Relaxed structures: P63/mmc Lu(0001) on Fd-3m Si(111)

9 cells of Lu(0001) on 7 of Si(111), with [1-210] along [2-31]; the film is strained by −3.2% and −3.2% in the plane and +2.1% along its normal. The learned potential PET-MAD placed the film on the substrate, for up to three pairs of terminations. DFT then relaxed up to 6 Å on each side of the interface, with the rest of the substrate held and the rest of the film rigid, and the same atoms of each slab alone.

The interface (H7Lu45Si112), relaxed in r2SCAN+rVV10:
164
Lattice="-1.9202 9.9774 0 -7.6806 -6.6516 0 0 0 50.4" pbc="T T F"
H -5.749 -3.32 6.501
H -7.669 0.006 6.501
H -3.829 0.006 6.501
H -9.589 3.332 6.501
H -5.749 3.332 6.501
H -1.909 3.332 6.501
H -3.829 6.657 6.501
Si -5.752 -3.322 7.995
Si -7.672 0.004 7.995
Si -3.832 0.004 7.995
Si -9.592 3.33 7.995
Si -5.752 3.33 7.995
Si -1.911 3.33 7.995
Si -3.832 6.655 7.995
Si -7.673 -2.215 8.751
Si -3.833 -2.215 8.751
Si -5.753 1.111 8.751
Si -1.913 1.111 8.751
Si -7.673 4.437 8.751
Si -3.833 4.437 8.751
Si -1.912 7.763 8.751
Si -7.671 -2.214 11.1
Si -3.831 -2.214 11.1
Si -5.751 1.112 11.1
Si -1.911 1.112 11.1
Si -7.671 4.438 11.1
Si -3.831 4.438 11.1
Si -1.911 7.764 11.1
Si -7.671 -4.431 11.879
Si -5.751 -1.106 11.879
Si -1.911 -1.106 11.879
Si -7.671 2.22 11.879
Si -3.831 2.22 11.879
Si -5.751 5.546 11.879
Si -1.91 5.546 11.879
Si -7.681 -4.434 14.226
Si -5.76 -1.109 14.226
Si -1.92 -1.109 14.226
Si -7.681 2.217 14.226
Si -3.84 2.217 14.226
Si -5.76 5.543 14.226
Si -1.92 5.543 14.226
Si -5.76 -3.326 15.01
Si -7.681 0 15.01
Si -3.84 0 15.01
Si 0 0 15.01
Si -5.76 3.326 15.01
Si -1.92 3.326 15.01
Si -3.84 6.652 15.01
Si -5.76 -3.326 17.362
Si -7.681 0 17.362
Si -3.84 0 17.362
Si 0 0 17.362
Si -5.76 3.326 17.362
Si -1.92 3.326 17.362
Si -3.84 6.652 17.362
Si -7.681 -2.217 18.146
Si -3.84 -2.217 18.146
Si -5.76 1.109 18.146
Si -1.92 1.109 18.146
Si -7.681 4.434 18.146
Si -3.84 4.434 18.146
Si -1.92 7.76 18.146
Si -7.681 -2.217 20.497
Si -3.84 -2.217 20.497
Si -5.76 1.109 20.497
Si -1.92 1.109 20.497
Si -7.681 4.434 20.497
Si -3.84 4.434 20.497
Si -1.92 7.76 20.497
Si -7.681 -4.434 21.281
Si -5.76 -1.109 21.281
Si -1.92 -1.109 21.281
Si -7.681 2.217 21.281
Si -3.84 2.217 21.281
Si -5.76 5.543 21.281
Si -1.92 5.543 21.281
Si -7.681 -4.434 23.633
Si -5.76 -1.109 23.633
Si -1.92 -1.109 23.633
Si -7.681 2.217 23.633
Si -3.84 2.217 23.633
Si -5.76 5.543 23.633
Si -1.92 5.543 23.633
Si -5.76 -3.326 24.417
Si -7.681 0 24.417
Si -3.84 0 24.417
Si 0 0 24.417
Si -5.76 3.326 24.417
Si -1.92 3.326 24.417
Si -3.84 6.652 24.417
Si -5.759 3.332 26.731
Si -5.757 -3.287 26.763
Si -7.71 -0.01 26.767
Si -3.834 0.005 26.785
Si -0.004 0.001 26.787
Si -1.89 3.315 26.763
Si -3.841 6.666 26.787
Si -5.789 1.119 27.476
Si -3.825 4.415 27.472
Si -7.66 4.465 27.473
Si -7.676 -2.213 27.581
Si -3.839 -2.205 27.594
Si -1.915 1.114 27.59
Si -1.922 7.765 27.6
Si -5.83 1.176 29.797
Si -3.842 4.363 29.793
Si -7.587 4.484 29.794
Si -7.674 -2.209 29.953
Si -3.894 -2.153 29.98
Si -1.86 1.147 29.976
Si -1.935 7.709 29.989
Si -1.926 -1.086 30.746
Si -3.913 2.161 30.729
Si -7.704 2.335 30.723
Si -5.644 5.537 30.721
Si -7.506 -4.447 30.763
Si -5.833 -0.937 30.779
Si -2.002 5.411 30.771
Lu -6.145 1.439 32.888
Lu -3.858 3.993 32.882
Lu -7.225 4.71 32.897
Lu -1.916 9.245 32.931
Lu -3.124 0.467 32.982
Lu -4.536 7.095 32.956
Lu -0.712 2.726 33.334
Lu -1.168 6.037 33.337
Lu -5.745 -1.883 33.377
Lu -5.749 3.404 35.718
Lu -7.069 -5.479 35.819
Lu -1.908 -1.017 35.833
Lu -5.073 0.073 35.835
Lu -8.259 1.253 35.835
Lu -2.623 2.323 35.838
Lu -3.183 5.676 35.81
Lu -4.439 -3.32 35.85
Lu -7.673 -2.127 35.997
Lu -5.75 -1.766 38.595
Lu -3.19 0.451 38.595
Lu -6.39 1.559 38.595
Lu -0.629 2.668 38.595
Lu -3.83 3.777 38.595
Lu -7.03 4.885 38.595
Lu -1.27 5.994 38.595
Lu -4.47 7.103 38.595
Lu -1.91 9.32 38.595
Lu -7.032 -5.463 41.374
Lu -4.472 -3.246 41.374
Lu -7.672 -2.137 41.374
Lu -1.911 -1.029 41.374
Lu -5.112 0.08 41.374
Lu -8.312 1.188 41.374
Lu -2.551 2.297 41.374
Lu -5.752 3.406 41.374
Lu -3.192 5.623 41.374
Lu -5.744 -1.786 44.063
Lu -3.183 0.432 44.063
Lu -6.383 1.54 44.063
Lu -0.623 2.649 44.063
Lu -3.823 3.757 44.063
Lu -7.024 4.866 44.063
Lu -1.263 5.975 44.063
Lu -4.463 7.083 44.063
Lu -1.903 9.3 44.063

The strained slab of P63/mmc Lu(0001) alone (Lu45), relaxed in r2SCAN+rVV10:
45
Lattice="-1.9202 9.9774 0 -7.6806 -6.6516 0 0 0 24" pbc="T T F"
Lu -5.739 -1.761 6.425
Lu -3.179 0.457 6.425
Lu -6.379 1.565 6.425
Lu -0.618 2.674 6.425
Lu -3.819 3.782 6.425
Lu -7.019 4.891 6.425
Lu -1.258 6 6.425
Lu -4.459 7.108 6.425
Lu -1.899 9.325 6.425
Lu -7.011 -5.429 9.209
Lu -4.45 -3.212 9.209
Lu -7.65 -2.103 9.209
Lu -1.89 -0.995 9.209
Lu -5.09 0.114 9.209
Lu -8.291 1.222 9.209
Lu -2.53 2.331 9.209
Lu -5.73 3.44 9.209
Lu -3.17 5.657 9.209
Lu -5.728 -1.73 12.005
Lu -3.167 0.487 12.005
Lu -6.368 1.596 12.005
Lu -0.607 2.704 12.005
Lu -3.808 3.813 12.005
Lu -7.008 4.921 12.005
Lu -1.247 6.03 12.005
Lu -4.448 7.139 12.005
Lu -1.887 9.356 12.005
Lu -7.01 -5.427 14.784
Lu -4.449 -3.21 14.784
Lu -7.65 -2.101 14.784
Lu -1.889 -0.993 14.784
Lu -5.09 0.116 14.784
Lu -8.29 1.224 14.784
Lu -2.529 2.333 14.784
Lu -5.73 3.442 14.784
Lu -3.169 5.659 14.784
Lu -5.721 -1.749 17.474
Lu -3.161 0.468 17.474
Lu -6.361 1.576 17.474
Lu -0.601 2.685 17.474
Lu -3.801 3.794 17.474
Lu -7.001 4.902 17.474
Lu -1.241 6.011 17.474
Lu -4.441 7.119 17.474
Lu -1.881 9.336 17.474
